Relaxed structures from a DFT study of the reaction O-AlMe2* → O-Al(CH2)* + CH4 (hydrogen transfer between ligands; following O-H* + AlMe3 → O-AlMe2* + CH4; the grafted Al is bonded to one O and one OH of the surface) on α-cristobalite SiO2(101) with 4.9 single silanols per nm²

They can include metastable forms and reference structures, such as a clean host or a free molecule. Learned potentials proposed many of the starting structures, and made any amorphous part.

A slab (AlCH17O64Si32), relaxed in r2SCAN+rVV10 with the first 40 atoms held:
115
Lattice="12.8567 0 0 -2.0524 12.6918 0 0 0 25" pbc="T T F"
H 7.08 2.814 6
H 3.353 5.987 6
H -0.375 9.16 6
H 8.755 12.333 6
H 1.73 0.184 6.474
H 10.859 3.357 6.474
H 7.132 6.53 6.474
H 3.405 9.703 6.474
O 5.86 1.102 7.332
O 2.133 4.275 7.332
O 11.262 7.448 7.332
O 7.535 10.621 7.332
Si 6.589 2.542 7.355
Si 2.862 5.715 7.355
Si -0.866 8.888 7.355
Si 8.264 12.061 7.355
Si 2.254 0.295 7.843
O 9.267 0.518 7.774
Si 11.383 3.467 7.843
O 5.539 3.691 7.774
Si 7.656 6.64 7.843
O 1.812 6.864 7.774
Si 3.929 9.813 7.843
O 10.941 10.037 7.774
O 0 2.816 7.898
O 9.129 5.989 7.898
O 5.402 9.162 7.898
O 1.675 12.335 7.898
Si 5.232 0.017 8.345
O 2.383 1.84 8.29
Si 1.505 3.19 8.345
O 11.512 5.013 8.29
Si 10.634 6.363 8.345
O 7.785 8.186 8.29
Si 6.907 9.536 8.345
O 4.058 11.358 8.29
O 7.806 2.577 8.414
O 4.078 5.75 8.414
O 0.351 8.923 8.414
O 9.481 12.096 8.414
Si 9.105 1.721 8.847
O 10.406 2.676 8.861
Si 5.38 4.896 8.852
O 6.68 5.851 8.86
Si 1.649 8.068 8.859
O 2.954 9.019 8.861
Si 10.776 11.236 8.854
O -0.776 12.19 8.861
O 10.636 7.01 9.821
O 6.906 10.195 9.813
O 5.35 0.575 9.863
O 1.502 3.775 9.854
O 8.897 1.15 10.339
O 10.544 10.664 10.345
O 5.197 4.341 10.352
O 1.446 7.53 10.369
Si 4.506 0.396 11.214
O 9.107 5.394 11.224
Si 9.929 6.791 11.249
O 5.363 8.581 11.209
Si 6.18 9.979 11.228
O 1.584 11.732 11.169
O -0.105 2.204 11.263
Si 0.804 3.55 11.293
O 3.636 1.732 11.395
O 5.167 11.218 11.511
O -0.124 4.833 11.619
O 8.926 8.018 11.561
Si 9.283 1.409 11.887
Si 5.596 4.597 11.902
Si 1.858 7.792 11.918
Si 10.972 10.891 11.891
O 10.718 0.757 12.22
O 9.428 2.977 12.23
O 7.061 4.001 12.219
O 5.696 6.172 12.249
O 3.325 7.186 12.204
O -0.425 10.276 12.152
O -1.793 12.466 12.244
O 1.955 9.36 12.283
Si 12.275 1.141 12.4
Si 8.619 4.366 12.388
O 11.081 6.776 12.382
Si 4.877 7.556 12.379
O 7.322 9.981 12.371
Si 1.106 10.737 12.394
O 1.931 3.43 12.452
O 5.502 0.274 12.572
Si 3.353 2.685 12.698
Si -0.431 5.954 12.748
Si 8.646 9.117 12.723
Si 4.958 12.236 12.749
O 8.117 0.712 12.774
O 4.504 3.826 12.802
O 0.796 7 12.848
O 9.9 10.128 12.835
O 8.907 5.051 13.838
O 5.145 8.28 13.817
O 1.357 11.514 13.763
O 12.518 1.801 13.871
O 3.332 1.719 13.965
H 9.826 5.027 14.142
H 6.059 8.258 14.14
O 8.273 8.362 14.116
O -0.793 5.228 14.161
H 4.842 10.487 14.151
O 4.926 11.45 14.15
Al 4.21 0.252 14.329
H 0.531 1.654 14.258
H -0.392 4.373 14.346
H 8.641 7.485 14.271
H 6.092 0.894 15.915
C 5.165 0.321 16
H 3.381 12.026 16.378
H 4.551 0.824 16.752

A slab (AlCH17O64Si32), relaxed in r2SCAN+rVV10 with the first 40 atoms held:
115
Lattice="12.8567 0 0 -2.0524 12.6918 0 0 0 25" pbc="T T F"
H 7.08 2.814 6
H 3.353 5.987 6
H -0.375 9.16 6
H 8.755 12.333 6
H 1.73 0.184 6.474
H 10.859 3.357 6.474
H 7.132 6.53 6.474
H 3.405 9.703 6.474
O 5.86 1.102 7.332
O 2.133 4.275 7.332
O 11.262 7.448 7.332
O 7.535 10.621 7.332
Si 6.589 2.542 7.355
Si 2.862 5.715 7.355
Si -0.866 8.888 7.355
Si 8.264 12.061 7.355
Si 2.254 0.295 7.843
O 9.267 0.518 7.774
Si 11.383 3.467 7.843
O 5.539 3.691 7.774
Si 7.656 6.64 7.843
O 1.812 6.864 7.774
Si 3.929 9.813 7.843
O 10.941 10.037 7.774
O 0 2.816 7.898
O 9.129 5.989 7.898
O 5.402 9.162 7.898
O 1.675 12.335 7.898
Si 5.232 0.017 8.345
O 2.383 1.84 8.29
Si 1.505 3.19 8.345
O 11.512 5.013 8.29
Si 10.634 6.363 8.345
O 7.785 8.186 8.29
Si 6.907 9.536 8.345
O 4.058 11.358 8.29
O 7.806 2.577 8.414
O 4.078 5.75 8.414
O 0.351 8.923 8.414
O 9.481 12.096 8.414
Si 9.106 1.721 8.847
O 10.405 2.677 8.861
Si 5.38 4.896 8.851
O 6.68 5.851 8.861
Si 1.65 8.068 8.857
O 2.954 9.021 8.862
Si 10.776 11.236 8.852
O -0.776 12.191 8.862
O 10.634 7.011 9.821
O 6.905 10.199 9.812
O 5.351 0.579 9.861
O 1.495 3.779 9.853
O 8.904 1.147 10.34
O 10.547 10.656 10.34
O 5.195 4.341 10.353
O 1.452 7.533 10.368
Si 4.501 0.413 11.21
O 9.096 5.411 11.235
Si 9.924 6.804 11.25
O 5.359 8.593 11.213
Si 6.178 9.989 11.228
O 1.571 11.755 11.174
O -0.116 2.227 11.277
Si 0.798 3.569 11.295
O 3.639 1.755 11.384
O 5.166 11.229 11.51
O -0.12 4.858 11.622
O 8.926 8.036 11.56
Si 9.285 1.416 11.887
Si 5.595 4.604 11.901
Si 1.863 7.809 11.916
Si 10.974 10.899 11.885
O 10.718 0.767 12.237
O 9.428 2.987 12.217
O 7.058 4.005 12.22
O 5.695 6.18 12.24
O 3.326 7.201 12.217
O -0.425 10.284 12.159
O -1.789 12.477 12.211
O 1.961 9.379 12.269
Si 12.278 1.147 12.406
Si 8.616 4.371 12.39
O 11.075 6.792 12.384
Si 4.88 7.564 12.383
O 7.319 9.997 12.37
Si 1.105 10.751 12.396
O 1.93 3.449 12.451
O 5.5 0.291 12.568
Si 3.35 2.699 12.692
Si -0.43 5.98 12.749
Si 8.645 9.136 12.72
Si 4.953 12.249 12.746
O 8.114 0.724 12.772
O 4.503 3.837 12.808
O 0.794 7.029 12.848
O 9.9 10.145 12.834
O 8.903 5.038 13.847
O 5.159 8.28 13.822
O 1.362 11.518 13.769
O 12.541 1.772 13.886
O 3.317 1.723 13.952
H 6.075 8.253 14.138
O 8.268 8.386 14.116
O 4.91 11.464 14.148
H 0.578 1.661 14.23
H 9.818 5 14.158
O -0.791 5.268 14.169
H 4.857 10.499 14.15
Al 4.209 0.266 14.323
H 8.676 7.532 14.3
H -0.31 4.474 14.418
H 6.162 0.793 15.874
C 5.163 0.367 15.993
H 3.237 12.086 16.469
H 4.617 1.02 16.68

A slab (AlCH17O64Si32), relaxed in r2SCAN+rVV10 with the first 40 atoms held:
115
Lattice="12.8567 0 0 -2.0524 12.6918 0 0 0 25" pbc="T T F"
H 7.08 2.814 6
H 3.353 5.987 6
H -0.375 9.16 6
H 8.755 12.333 6
H 1.73 0.184 6.474
H 10.859 3.357 6.474
H 7.132 6.53 6.474
H 3.405 9.703 6.474
O 5.86 1.102 7.332
O 2.133 4.275 7.332
O 11.262 7.448 7.332
O 7.535 10.621 7.332
Si 6.589 2.542 7.355
Si 2.862 5.715 7.355
Si -0.866 8.888 7.355
Si 8.264 12.061 7.355
Si 2.254 0.295 7.843
O 9.267 0.518 7.774
Si 11.383 3.467 7.843
O 5.539 3.691 7.774
Si 7.656 6.64 7.843
O 1.812 6.864 7.774
Si 3.929 9.813 7.843
O 10.941 10.037 7.774
O 0 2.816 7.898
O 9.129 5.989 7.898
O 5.402 9.162 7.898
O 1.675 12.335 7.898
Si 5.232 0.017 8.345
O 2.383 1.84 8.29
Si 1.505 3.19 8.345
O 11.512 5.013 8.29
Si 10.634 6.363 8.345
O 7.785 8.186 8.29
Si 6.907 9.536 8.345
O 4.058 11.358 8.29
O 7.806 2.577 8.414
O 4.078 5.75 8.414
O 0.351 8.923 8.414
O 9.481 12.096 8.414
Si 9.106 1.721 8.847
O 10.406 2.676 8.862
Si 5.38 4.896 8.851
O 6.68 5.851 8.861
Si 1.649 8.068 8.858
O 2.954 9.019 8.861
Si 10.776 11.236 8.853
O -0.776 12.19 8.862
O 10.635 7.01 9.821
O 6.906 10.198 9.812
O 5.352 0.576 9.862
O 1.498 3.775 9.854
O 8.9 1.148 10.339
O 10.544 10.659 10.342
O 5.194 4.341 10.352
O 1.447 7.531 10.368
Si 4.506 0.399 11.213
O 9.111 5.395 11.23
O 5.37 8.581 11.21
Si 6.182 9.981 11.228
O 1.584 11.735 11.168
O -0.104 2.208 11.271
Si 0.804 3.554 11.296
Si 9.93 6.793 11.251
O 3.638 1.736 11.393
O 5.166 11.217 11.512
O -0.122 4.837 11.626
O 8.925 8.018 11.566
Si 9.287 1.408 11.887
Si 5.598 4.596 11.9
Si 1.864 7.794 11.915
Si 10.976 10.889 11.887
O -0.421 10.274 12.147
O 10.721 0.756 12.225
O 9.431 2.976 12.23
O 7.063 3.997 12.212
O 5.7 6.17 12.25
O 3.33 7.187 12.201
O -1.788 12.464 12.231
O 1.962 9.363 12.279
Si 12.279 1.137 12.403
Si 8.62 4.363 12.388
O 11.083 6.783 12.382
Si 4.883 7.555 12.379
O 7.325 9.988 12.369
Si 1.109 10.738 12.392
O 1.934 3.436 12.453
O 5.502 0.277 12.573
Si 3.354 2.687 12.697
Si 8.648 9.122 12.723
Si 4.958 12.238 12.749
O 8.119 0.712 12.772
O 4.508 3.825 12.804
Si -0.427 5.963 12.75
O 0.802 7.006 12.848
O 9.906 10.128 12.834
O 8.9 5.041 13.842
O 5.15 8.277 13.818
O 1.359 11.512 13.762
O 12.53 1.778 13.88
O 3.33 1.717 13.962
H 6.064 8.254 14.14
O 8.27 8.375 14.119
H 0.556 1.652 14.244
H 9.815 5.007 14.156
O -0.791 5.252 14.17
H 4.845 10.49 14.152
O 4.925 11.453 14.151
Al 4.214 0.252 14.323
H 8.656 7.509 14.292
H -0.342 4.432 14.396
H 6.089 0.906 15.912
C 5.165 0.328 15.996
H 3.384 12.037 16.379
H 4.545 0.832 16.743
